Relaxed structures: LaIrPdAs2

In LaIrPdAs2, one As atom in 16 (5-fold site) was replaced by Sn or Pb. All runs used one cell of 40 atoms, in which the atoms and the lattice relaxed.

Sn substituting for As (5-fold site) in LaIrPdAs2 (P4/nmm), 1 in 16, relaxed in r2SCAN:
{"group": "I4mm", "cell": {"a": 8.883, "c": 19.709}, "sites": [["As", "2a", 0, 0, 0.9294], ["As", "4b", 0, 0.5, 0.4278], ["As", "8c", 0.2496, 0.2496, 0.5699], ["As", "8d", 0, 0.2495, 0.2502], ["As", "8d", 0, 0.2499, 0.7489], ["Ir", "2a", 0, 0, 0.3038], ["Ir", "2a", 0, 0, 0.8037], ["Ir", "4b", 0, 0.5, 0.3032], ["Ir", "8c", 0.2495, 0.2495, 0.1949], ["La", "2a", 0, 0, 0.1263], ["La", "2a", 0, 0, 0.6257], ["La", "4b", 0, 0.5, 0.1283], ["La", "8c", 0.2461, 0.2461, 0.8722], ["Pd", "8d", 0, 0.2474, 0.9995], ["Pd", "8d", 0, 0.2676, 0.5032], ["Sn", "2a", 0, 0, 0.4373]]}

Sn substituting for As (5-fold site) in LaIrPdAs2 (P4/nmm), 1 in 16, relaxed in PBEsol:
{"group": "I4mm", "cell": {"a": 8.785, "c": 19.634}, "sites": [["As", "2a", 0, 0, 0.9302], ["As", "4b", 0, 0.5, 0.4285], ["As", "8c", 0.2496, 0.2496, 0.5689], ["As", "8d", 0, 0.2495, 0.2501], ["As", "8d", 0, 0.2497, 0.7489], ["Ir", "2a", 0, 0, 0.3053], ["Ir", "2a", 0, 0, 0.8055], ["Ir", "4b", 0, 0.5, 0.3047], ["Ir", "8c", 0.2494, 0.2494, 0.1933], ["La", "2a", 0, 0, 0.1264], ["La", "2a", 0, 0, 0.6258], ["La", "4b", 0, 0.5, 0.1285], ["La", "8c", 0.2465, 0.2465, 0.8721], ["Pd", "8d", 0, 0.2472, 0.9994], ["Pd", "8d", 0, 0.2693, 0.5036], ["Sn", "2a", 0, 0, 0.4384]]}

Pb substituting for As (5-fold site) in LaIrPdAs2 (P4/nmm), 1 in 16, relaxed in r2SCAN:
{"group": "I4mm", "cell": {"a": 8.894, "c": 19.753}, "sites": [["As", "2a", 0, 0, 0.9285], ["As", "4b", 0, 0.5, 0.4266], ["As", "8c", 0.2488, 0.2488, 0.5699], ["As", "8d", 0, 0.2497, 0.7487], ["As", "8d", 0, 0.2497, 0.2499], ["Ir", "2a", 0, 0, 0.3021], ["Ir", "2a", 0, 0, 0.8033], ["Ir", "4b", 0, 0.5, 0.3027], ["Ir", "8c", 0.2493, 0.2493, 0.1949], ["La", "2a", 0, 0, 0.1262], ["La", "2a", 0, 0, 0.6259], ["La", "4b", 0, 0.5, 0.1293], ["La", "8c", 0.2458, 0.2458, 0.8716], ["Pb", "2a", 0, 0, 0.4397], ["Pd", "8d", 0, 0.2443, 0.9989], ["Pd", "8d", 0, 0.2793, 0.5053]]}

Pb substituting for As (5-fold site) in LaIrPdAs2 (P4/nmm), 1 in 16, relaxed in PBEsol:
{"group": "I4mm", "cell": {"a": 8.794, "c": 19.681}, "sites": [["As", "2a", 0, 0, 0.9293], ["As", "4b", 0, 0.5, 0.4273], ["As", "8c", 0.2491, 0.2491, 0.569], ["As", "8d", 0, 0.2495, 0.7487], ["As", "8d", 0, 0.2497, 0.2498], ["Ir", "2a", 0, 0, 0.3036], ["Ir", "2a", 0, 0, 0.805], ["Ir", "4b", 0, 0.5, 0.3042], ["Ir", "8c", 0.2492, 0.2492, 0.1932], ["La", "2a", 0, 0, 0.1262], ["La", "2a", 0, 0, 0.6259], ["La", "4b", 0, 0.5, 0.1294], ["La", "8c", 0.2461, 0.2461, 0.8717], ["Pb", "2a", 0, 0, 0.4406], ["Pd", "8d", 0, 0.2445, 0.9989], ["Pd", "8d", 0, 0.2798, 0.5056]]}
